Relaxed point defects in LaMgB5O10 (P21/c)

Each is one defect in a periodic cell, named by the atoms that it adds and removes. Nearby atoms may have rearranged, and its site needn't be the most stable one. Unless it was free, the lattice is the bulk crystal's, which may come from another functional.

One interstitial H atom (B20HLa4Mg4O40, net moment 1 μB), relaxed in r2SCAN with the lattice free:
69
Lattice="-0.0039 -7.6252 0.0005 -8.8334 -0.0045 0.0082 8.4656 -15.2454 -9.4638" pbc="T T T"
O 8.131 -20.743 -9.378
O 2.374 -16.204 -9.36
B 0.948 -18.367 -9.341
B 1.583 -14.998 -8.955
O 4.023 -17.911 -8.775
O 7.043 -16.031 -8.632
O 6.504 -19.323 -8.457
B 3.386 -16.698 -8.54
B -0.425 -16.548 -8.385
Mg 3.129 -19.729 -8.312
O 2.456 -14.056 -8.277
O 1.261 -18.819 -8.088
O 0.482 -15.428 -8.06
O 4.109 -15.774 -7.756
H 2.556 -17.122 -7.321
B 3.393 -14.583 -7.287
La -1.905 -13.812 -7.218
O -0.487 -17.357 -7.141
O 4.371 -13.512 -7.021
B 0.486 -18.429 -6.879
La 5.788 -17.612 -6.947
O -0.178 -12.021 -6.418
O 2.612 -14.973 -6.075
O 3.401 -11.607 -6.082
O 1.417 -10.262 -5.872
Mg 0.755 -15.897 -5.843
B 4.316 -12.723 -5.769
O -2.615 -15.513 -5.694
B 0.422 -12.85 -5.493
O -3.151 -12.218 -5.525
O -0.13 -14.091 -5.355
B 2.309 -11.194 -5.19
B 2.936 -14.54 -4.82
O 1.516 -12.41 -4.802
O -4.247 -9.31 -4.78
O 3.902 -13.564 -4.647
O -1.87 -10.46 -4.608
B -3.271 -8.342 -4.611
B -2.659 -11.685 -4.218
O -0.214 -8.787 -4.061
O 2.798 -10.646 -3.892
B -0.779 -10.023 -3.911
O 2.274 -7.367 -3.74
B -4.662 -10.14 -3.65
Mg -1.105 -6.966 -3.563
O -1.778 -12.621 -3.547
O -2.935 -7.912 -3.359
O -3.76 -11.264 -3.329
O -0.194 -10.851 -2.978
La -6.124 -5.266 -2.48
B -0.861 -4.459 -2.542
O -4.714 -9.335 -2.407
O 0.136 -5.518 -2.284
La 1.557 -9.065 -2.198
B -3.717 -8.278 -2.146
O -4.385 -7.043 -1.711
O -0.818 -7.453 -1.367
O -1.645 -4.095 -1.332
O -2.797 -8.813 -1.147
Mg -3.48 -3.144 -1.11
B 0.083 -6.325 -1.042
O -6.843 -3.562 -0.955
O -7.382 -6.836 -0.797
B -3.797 -6.216 -0.779
O -4.359 -4.978 -0.634
B -1.919 -7.878 -0.476
O -2.701 -6.649 -0.089
B -1.308 -4.529 -0.081
O -8.475 -2.138 -0.045
